Relaxed structures from a DFT study of the reaction Si2H6(g) → SiH3* + SiH3* (dissociative adsorption) at the two atoms of one dimer (bare Si and bare Si) on otherwise H-covered Si0.5Ge0.5(001)-2×1, strained to the lattice of Si (−2.0%)

They can include metastable forms and reference structures, such as a clean host or a free molecule. Learned potentials proposed many of the starting structures, and made any amorphous part.

A slab (Ge55H52Si59), relaxed in r2SCAN+rVV10 with the first 64 atoms held:
166
Lattice="15.3748 0 0 0 15.3748 0 0 0 27.5" pbc="T T F"
H 1.922 0.803 6.033
H 5.766 0.766 6
H 9.609 0.803 6.033
H 13.453 0.766 6
H 1.922 3.04 6.033
H 9.609 3.04 6.033
H 5.766 3.078 6
H 13.453 3.078 6
H 1.922 4.647 6.033
H 5.766 4.647 6.033
H 9.609 4.61 6
H 13.453 4.61 6
H 1.922 6.884 6.033
H 5.766 6.884 6.033
H 9.609 6.921 6
H 13.453 6.921 6
H 1.922 8.453 6
H 5.766 8.453 6
H 9.609 8.453 6
H 13.453 8.491 6.033
H 13.453 10.728 6.033
H 1.922 10.765 6
H 5.766 10.765 6
H 9.609 10.765 6
H 1.922 12.335 6.033
H 5.766 12.335 6.033
H 9.609 12.297 6
H 13.453 12.335 6.033
H 1.922 14.571 6.033
H 5.766 14.571 6.033
H 9.609 14.609 6
H 13.453 14.571 6.033
Si 1.922 1.922 7.018
Ge 5.766 1.922 7.018
Si 9.609 1.922 7.018
Ge 13.453 1.922 7.018
Si 1.922 5.766 7.018
Si 5.766 5.766 7.018
Ge 9.609 5.766 7.018
Ge 13.453 5.766 7.018
Ge 1.922 9.609 7.018
Ge 5.766 9.609 7.018
Ge 9.609 9.609 7.018
Si 13.453 9.609 7.018
Si 1.922 13.453 7.018
Si 5.766 13.453 7.018
Ge 9.609 13.453 7.018
Si 13.453 13.453 7.018
Si 0 1.922 8.424
Ge 3.844 1.922 8.424
Si 7.687 1.922 8.424
Ge 11.531 1.922 8.424
Ge 0 5.766 8.424
Si 3.844 5.766 8.424
Ge 7.687 5.766 8.424
Ge 11.531 5.766 8.424
Ge 0 9.609 8.424
Si 3.844 9.609 8.424
Si 7.687 9.609 8.424
Si 11.531 9.609 8.424
Ge 0 13.453 8.424
Ge 3.844 13.453 8.424
Si 7.687 13.453 8.424
Si 11.531 13.453 8.424
Si 7.684 0.001 9.782
Si 15.339 0.028 9.813
Ge 7.662 3.819 9.836
Si 11.587 3.842 9.826
Ge 15.32 3.815 9.844
Si 3.873 3.871 9.791
Ge 3.846 7.69 9.817
Ge 7.678 7.713 9.844
Ge 11.544 7.718 9.844
Si 15.371 7.687 9.819
Ge 3.857 11.497 9.84
Si 7.684 11.532 9.775
Si 11.54 11.532 9.776
Si 15.361 11.529 9.82
Ge 3.842 -0.001 9.866
Ge 11.559 15.344 9.86
Si 1.893 7.71 11.145
Si 1.89 11.504 11.143
Si 9.607 11.548 11.089
Si 1.869 0.016 11.151
Ge 1.955 3.821 11.154
Ge 9.654 3.816 11.167
Si 9.611 7.728 11.187
Si 9.573 15.365 11.151
Si 13.488 0.001 11.293
Si 13.423 3.816 11.305
Ge 5.729 3.853 11.312
Ge 5.755 7.7 11.334
Ge 13.495 7.703 11.3
Ge 5.816 11.512 11.297
Ge 13.445 11.54 11.265
Ge 5.806 15.367 11.294
Si 1.93 1.893 12.509
Si 9.596 1.881 12.505
Ge 1.915 5.793 12.521
Ge 9.595 5.795 12.543
Si 1.906 9.608 12.483
Si 9.557 9.662 12.457
Ge 1.9 13.444 12.487
Si 9.581 13.44 12.452
Si 13.442 1.908 12.689
Si 13.489 9.621 12.721
Si 13.485 13.473 12.7
Ge 5.73 1.914 12.782
Ge 13.49 5.743 12.765
Ge 5.791 5.774 12.812
Ge 5.795 9.613 12.831
Ge 5.781 13.441 12.786
Ge 11.434 9.626 13.945
Ge 11.443 13.457 13.95
Ge 0.07 1.942 13.997
Si 3.691 1.896 14.035
Ge 11.441 1.927 14.005
Si 0.101 9.606 13.987
Si 3.692 9.602 14.005
Si 0.066 13.417 14.011
Si 3.718 13.438 14.027
Si 7.837 13.423 14.019
Ge 7.799 1.9 14.067
Si 0.119 5.767 14.077
Ge 3.743 5.799 14.113
Ge 11.468 5.756 14.138
Si 7.861 9.548 14.073
Ge 7.812 5.889 14.174
Si 10.487 7.73 15.003
Si 0.698 7.716 15.248
Si 0.645 11.511 15.237
Si 0.677 3.847 15.291
Ge 3.106 3.804 15.333
Si 10.833 3.808 15.326
Si 3.094 7.75 15.299
Ge 3.086 11.518 15.28
Si 8.374 11.509 15.251
Ge 10.805 11.538 15.283
Ge 0.643 15.338 15.294
Ge 3.13 15.347 15.309
Si 8.392 15.313 15.284
Ge 10.823 15.357 15.309
Ge 8.407 3.854 15.375
Si 8.212 7.786 15.635
H 0.153 7.762 16.64
H 0.074 11.489 16.618
H 7.835 11.54 16.643
H 11.431 3.743 16.692
H 0.118 3.79 16.672
H 3.607 7.818 16.699
H 11.17 7.929 16.723
H 13.253 9.152 16.667
H 3.64 11.5 16.712
H 11.433 11.523 16.687
H 7.83 15.286 16.666
H 11.429 15.32 16.72
H 0.059 15.358 16.715
H 3.69 15.351 16.738
H 3.661 3.755 16.764
H 7.88 3.783 16.818
H 13.67 5.512 16.77
Si 12.435 8.276 17.536
Si 13.381 6.205 18.047
H 11.908 9.034 18.697
H 12.396 5.425 18.835
H 14.628 6.383 18.829

A slab (Ge55H52Si59), relaxed in r2SCAN+rVV10 with the first 64 atoms held:
166
Lattice="15.3748 0 0 0 15.3748 0 0 0 27.5" pbc="T T F"
H 1.922 0.803 6.033
H 5.766 0.766 6
H 9.609 0.803 6.033
H 13.453 0.766 6
H 1.922 3.04 6.033
H 9.609 3.04 6.033
H 5.766 3.078 6
H 13.453 3.078 6
H 1.922 4.647 6.033
H 5.766 4.647 6.033
H 9.609 4.61 6
H 13.453 4.61 6
H 1.922 6.884 6.033
H 5.766 6.884 6.033
H 9.609 6.921 6
H 13.453 6.921 6
H 1.922 8.453 6
H 5.766 8.453 6
H 9.609 8.453 6
H 13.453 8.491 6.033
H 13.453 10.728 6.033
H 1.922 10.765 6
H 5.766 10.765 6
H 9.609 10.765 6
H 1.922 12.335 6.033
H 5.766 12.335 6.033
H 9.609 12.297 6
H 13.453 12.335 6.033
H 1.922 14.571 6.033
H 5.766 14.571 6.033
H 9.609 14.609 6
H 13.453 14.571 6.033
Si 1.922 1.922 7.018
Ge 5.766 1.922 7.018
Si 9.609 1.922 7.018
Ge 13.453 1.922 7.018
Si 1.922 5.766 7.018
Si 5.766 5.766 7.018
Ge 9.609 5.766 7.018
Ge 13.453 5.766 7.018
Ge 1.922 9.609 7.018
Ge 5.766 9.609 7.018
Ge 9.609 9.609 7.018
Si 13.453 9.609 7.018
Si 1.922 13.453 7.018
Si 5.766 13.453 7.018
Ge 9.609 13.453 7.018
Si 13.453 13.453 7.018
Si 0 1.922 8.424
Ge 3.844 1.922 8.424
Si 7.687 1.922 8.424
Ge 11.531 1.922 8.424
Ge 0 5.766 8.424
Si 3.844 5.766 8.424
Ge 7.687 5.766 8.424
Ge 11.531 5.766 8.424
Ge 0 9.609 8.424
Si 3.844 9.609 8.424
Si 7.687 9.609 8.424
Si 11.531 9.609 8.424
Ge 0 13.453 8.424
Ge 3.844 13.453 8.424
Si 7.687 13.453 8.424
Si 11.531 13.453 8.424
Si 7.684 0.001 9.784
Si 15.34 0.029 9.812
Ge 7.653 3.816 9.832
Si 11.584 3.842 9.825
Ge 15.319 3.815 9.843
Si 3.871 3.871 9.792
Ge 3.848 7.69 9.817
Ge 7.677 7.715 9.844
Ge 11.543 7.718 9.843
Si 15.372 7.688 9.818
Ge 3.861 11.497 9.841
Si 7.688 11.53 9.778
Si 11.541 11.532 9.777
Si 15.363 11.529 9.82
Ge 3.843 0 9.867
Ge 11.558 15.344 9.86
Si 1.894 7.715 11.144
Si 1.894 11.508 11.143
Si 9.612 11.54 11.096
Si 1.869 0.023 11.152
Ge 1.952 3.826 11.157
Ge 9.644 3.803 11.157
Si 9.61 7.724 11.186
Si 9.573 15.359 11.153
Si 13.488 0.001 11.292
Si 13.422 3.815 11.3
Ge 5.725 3.855 11.316
Ge 5.755 7.699 11.338
Ge 13.495 7.707 11.295
Ge 5.82 11.511 11.301
Ge 13.447 11.543 11.263
Ge 5.806 15.37 11.298
Si 1.926 1.9 12.514
Si 9.593 1.875 12.505
Ge 1.912 5.8 12.521
Ge 9.575 5.78 12.521
Si 1.911 9.612 12.484
Si 9.567 9.652 12.468
Si 9.584 13.434 12.456
Ge 1.905 13.451 12.484
Si 13.44 1.908 12.687
Si 13.496 9.624 12.718
Si 13.486 13.474 12.698
Ge 5.726 1.918 12.789
Ge 13.489 5.745 12.751
Ge 5.786 5.774 12.82
Ge 5.802 9.611 12.838
Ge 5.786 13.442 12.788
Si 3.685 1.905 14.043
Ge 11.441 1.923 14.003
Ge 0.064 1.951 14.001
Si 0.105 9.616 13.988
Si 3.696 9.605 14.007
Ge 11.451 9.619 13.958
Si 0.07 13.426 14.004
Si 3.722 13.445 14.026
Si 7.842 13.419 14.024
Ge 11.447 13.452 13.954
Ge 7.799 1.899 14.071
Ge 11.449 5.741 14.086
Si 0.111 5.781 14.071
Ge 3.734 5.804 14.119
Si 7.869 9.541 14.084
Ge 7.813 5.888 14.176
Si 10.506 7.708 14.997
Si 0.654 11.524 15.231
Ge 3.086 3.812 15.342
Si 10.841 3.812 15.314
Si 0.653 3.865 15.293
Si 0.688 7.725 15.253
Si 3.086 7.758 15.304
Ge 3.093 11.524 15.276
Si 8.383 11.505 15.257
Ge 10.815 11.532 15.292
Ge 0.641 15.344 15.294
Si 8.395 15.311 15.286
Ge 3.128 15.352 15.31
Ge 10.826 15.355 15.309
Ge 8.414 3.854 15.376
Si 8.234 7.779 15.644
H 0.131 7.769 16.641
H 11.345 8.002 16.598
H 0.093 11.519 16.614
H 0.068 3.833 16.667
H 11.458 3.77 16.674
H 13.195 6.436 16.738
H 3.599 7.824 16.704
H 3.64 11.506 16.711
H 7.848 11.536 16.651
H 11.441 11.523 16.698
H 7.836 15.285 16.669
H 11.433 15.322 16.72
H 0.056 15.354 16.715
H 3.686 15.353 16.74
H 3.641 3.764 16.773
H 7.892 3.783 16.82
Si 12.293 7.267 17.567
H 13.905 9.952 17.663
H 11.401 6.417 18.388
Si 13.351 9.03 18.681
H 14.441 8.495 19.532
H 12.348 9.731 19.519

A slab (Ge55H52Si59), relaxed in r2SCAN+rVV10 with the first 64 atoms held:
166
Lattice="15.3748 0 0 0 15.3748 0 0 0 27.5" pbc="T T F"
H 1.922 0.803 6.033
H 5.766 0.766 6
H 9.609 0.803 6.033
H 13.453 0.766 6
H 1.922 3.04 6.033
H 9.609 3.04 6.033
H 5.766 3.078 6
H 13.453 3.078 6
H 1.922 4.647 6.033
H 5.766 4.647 6.033
H 9.609 4.61 6
H 13.453 4.61 6
H 1.922 6.884 6.033
H 5.766 6.884 6.033
H 9.609 6.921 6
H 13.453 6.921 6
H 1.922 8.453 6
H 5.766 8.453 6
H 9.609 8.453 6
H 13.453 8.491 6.033
H 13.453 10.728 6.033
H 1.922 10.765 6
H 5.766 10.765 6
H 9.609 10.765 6
H 1.922 12.335 6.033
H 5.766 12.335 6.033
H 9.609 12.297 6
H 13.453 12.335 6.033
H 1.922 14.571 6.033
H 5.766 14.571 6.033
H 9.609 14.609 6
H 13.453 14.571 6.033
Si 1.922 1.922 7.018
Ge 5.766 1.922 7.018
Si 9.609 1.922 7.018
Ge 13.453 1.922 7.018
Si 1.922 5.766 7.018
Si 5.766 5.766 7.018
Ge 9.609 5.766 7.018
Ge 13.453 5.766 7.018
Ge 1.922 9.609 7.018
Ge 5.766 9.609 7.018
Ge 9.609 9.609 7.018
Si 13.453 9.609 7.018
Si 1.922 13.453 7.018
Si 5.766 13.453 7.018
Ge 9.609 13.453 7.018
Si 13.453 13.453 7.018
Si 0 1.922 8.424
Ge 3.844 1.922 8.424
Si 7.687 1.922 8.424
Ge 11.531 1.922 8.424
Ge 0 5.766 8.424
Si 3.844 5.766 8.424
Ge 7.687 5.766 8.424
Ge 11.531 5.766 8.424
Ge 0 9.609 8.424
Si 3.844 9.609 8.424
Si 7.687 9.609 8.424
Si 11.531 9.609 8.424
Ge 0 13.453 8.424
Ge 3.844 13.453 8.424
Si 7.687 13.453 8.424
Si 11.531 13.453 8.424
Si 7.681 0.002 9.781
Si 15.34 0.029 9.811
Ge 7.657 3.818 9.835
Si 11.585 3.842 9.825
Ge 15.321 3.815 9.842
Si 3.871 3.871 9.791
Ge 3.849 7.69 9.818
Ge 7.679 7.714 9.848
Ge 11.542 7.718 9.844
Si 15.371 7.688 9.819
Ge 3.86 11.497 9.841
Si 7.686 11.53 9.778
Si 11.54 11.532 9.776
Si 15.364 11.529 9.819
Ge 3.84 -0.001 9.866
Ge 11.56 15.344 9.858
Si 1.895 7.713 11.143
Si 1.893 11.506 11.144
Si 9.61 11.54 11.094
Si 9.572 15.362 11.144
Si 1.868 0.02 11.154
Ge 1.954 3.823 11.155
Ge 9.649 3.813 11.162
Si 9.612 7.727 11.193
Si 13.489 0.003 11.289
Si 13.423 3.814 11.299
Ge 5.725 3.855 11.315
Ge 5.756 7.7 11.34
Ge 13.494 7.706 11.298
Ge 5.817 11.509 11.302
Ge 13.448 11.542 11.261
Ge 5.803 15.366 11.295
Si 9.578 13.439 12.446
Si 1.925 1.897 12.513
Si 9.597 1.876 12.497
Ge 1.914 5.798 12.518
Ge 9.586 5.787 12.54
Si 1.911 9.61 12.483
Si 9.571 9.657 12.473
Ge 1.9 13.447 12.487
Si 13.441 1.908 12.686
Si 13.497 9.626 12.717
Si 13.489 13.476 12.693
Ge 5.721 1.915 12.783
Ge 13.492 5.74 12.753
Ge 5.783 5.774 12.821
Ge 5.797 9.612 12.843
Ge 5.781 13.44 12.789
Ge 11.444 13.464 13.932
Ge 0.064 1.948 14
Si 3.684 1.902 14.043
Ge 11.44 1.925 14.001
Si 0.106 9.61 13.982
Si 3.69 9.6 14.014
Ge 11.456 9.633 13.963
Si 0.066 13.42 14.009
Si 3.717 13.441 14.029
Si 7.84 13.421 14.019
Ge 7.797 1.89 14.053
Ge 11.465 5.735 14.114
Si 0.115 5.777 14.065
Ge 3.731 5.804 14.123
Si 7.868 9.551 14.084
Ge 7.809 5.878 14.18
Si 10.545 7.717 15.015
Si 0.643 11.514 15.235
Ge 3.086 3.809 15.341
Si 10.833 3.802 15.328
Si 0.653 3.862 15.292
Si 0.67 7.72 15.257
Si 3.073 7.753 15.312
Ge 3.084 11.522 15.282
Si 8.389 11.514 15.257
Ge 10.822 11.557 15.282
Ge 0.638 15.341 15.294
Ge 3.125 15.35 15.31
Si 8.395 15.312 15.279
Ge 10.825 15.355 15.302
Ge 8.403 3.835 15.369
Si 8.257 7.777 15.617
H 0.085 7.761 16.631
H 11.446 7.76 16.576
H 0.07 11.491 16.614
H 11.444 3.747 16.689
H 0.068 3.831 16.665
H 3.598 7.816 16.708
H 3.636 11.506 16.714
H 7.852 11.55 16.65
H 11.464 11.586 16.678
H 7.832 15.291 16.662
H 11.434 15.313 16.712
H 0.054 15.356 16.715
H 3.683 15.352 16.741
H 7.854 3.732 16.8
H 3.642 3.76 16.772
H 10.207 9.537 17.684
H 9.396 5.449 17.786
Si 10.858 8.236 17.942
H 12.124 8.462 18.696
Si 9.513 6.524 18.797
H 8.186 7.047 19.188
H 10.205 5.979 19.997
